Relaxed crystal structures

Sr2ZnMoO6 (P21/c), relaxed in r2SCAN+U:
{"group": "P2_1/n", "cell": {"a": 5.616, "b": 5.595, "c": 7.91, "beta": 89.94}, "sites": [["Mo", "2a", 0, 0, 0], ["Zn", "2d", 0, 0, 0.5], ["Sr", "4e", 0.5029, 0.9825, 0.2495], ["O", "4e", 0.0527, 0.0063, 0.2391], ["O", "4e", 0.7389, 0.217, 0.0271], ["O", "4e", 0.2152, 0.2631, 0.9725]]}

Sr2SnMoO6 (P21/c), relaxed in r2SCAN+U:
{"group": "P2_1/n", "cell": {"a": 5.681, "b": 5.666, "c": 8.144, "beta": 89.87}, "sites": [["Mo", "2a", 0, 0, 0], ["Sn", "2d", 0, 0, 0.5], ["Sr", "4e", 0.5046, 0.9768, 0.2501], ["O", "4e", 0.0679, 0.0135, 0.2541], ["O", "4e", 0.7269, 0.2202, 0.0368], ["O", "4e", 0.2184, 0.2746, 0.9644]]}

SrMoSiO5 (C2/c), relaxed in r2SCAN+U:
{"group": "C2/c", "cell": {"a": 6.796, "b": 9.088, "c": 7.296, "beta": 114.25}, "sites": [["Sr", "4e", 0, 0.1662, 0.25], ["Mo", "4b", 0, 0.5, 0], ["Si", "4e", 0, 0.1852, 0.75], ["O", "4e", 0, 0.5629, 0.75], ["O", "8f", 0.1838, 0.0742, 0.9044], ["O", "8f", 0.4025, 0.2145, 0.3804]]}

Sr2InMoO6 (P21/c), relaxed in r2SCAN+U:
{"group": "P2_1/n", "cell": {"a": 5.695, "b": 5.74, "c": 8.129, "beta": 89.49}, "sites": [["Mo", "2a", 0, 0, 0], ["In", "2d", 0, 0, 0.5], ["Sr", "4e", 0.5043, 0.9684, 0.2513], ["O", "4e", 0.0694, 0.0195, 0.2415], ["O", "4e", 0.7344, 0.1989, 0.0321], ["O", "4e", 0.2061, 0.2786, 0.9598]]}

Sr3Mn3Mo2O12 (P1), relaxed in r2SCAN+U:
{"group": "P1", "cell": {"a": 5.562, "b": 5.567, "c": 8.019, "alpha": 89.96, "beta": 89.98, "gamma": 90.6}, "sites": [["Mo", "1a", 0, 0, 0], ["Mo", "1a", 0.4919, 0.5127, 0.4957], ["Mn", "1a", -0.0104, 0.0069, 0.4893], ["Mn", "1a", 0.4971, 0.5016, 0.0059], ["Mn", "1a", 0.4829, 0.9915, 0.2488], ["Sr", "1a", 0.9868, 0.486, 0.2478], ["Sr", "1a", 0.501, 0.0254, 0.7483], ["Sr", "1a", 0.0082, 0.5235, 0.7475], ["O", "1a", 0.0971, -0.0121, 0.2332], ["O", "1a", 0.4602, 0.6005, 0.263], ["O", "1a", 0.944, 1.044, 0.7652], ["O", "1a", 0.5482, 0.4662, 0.731], ["O", "1a", 0.7037, 0.1723, 0.0638], ["O", "1a", 0.7869, 0.6898, 0.4945], ["O", "1a", 0.2639, 0.801, 0.9519], ["O", "1a", 0.2129, 0.3118, 0.5039], ["O", "1a", 0.1841, 0.2922, 0.9883], ["O", "1a", 0.2928, 0.7749, 0.545], ["O", "1a", 0.8062, 0.7172, 0.005], ["O", "1a", 0.6637, 0.2127, 0.4322]]}
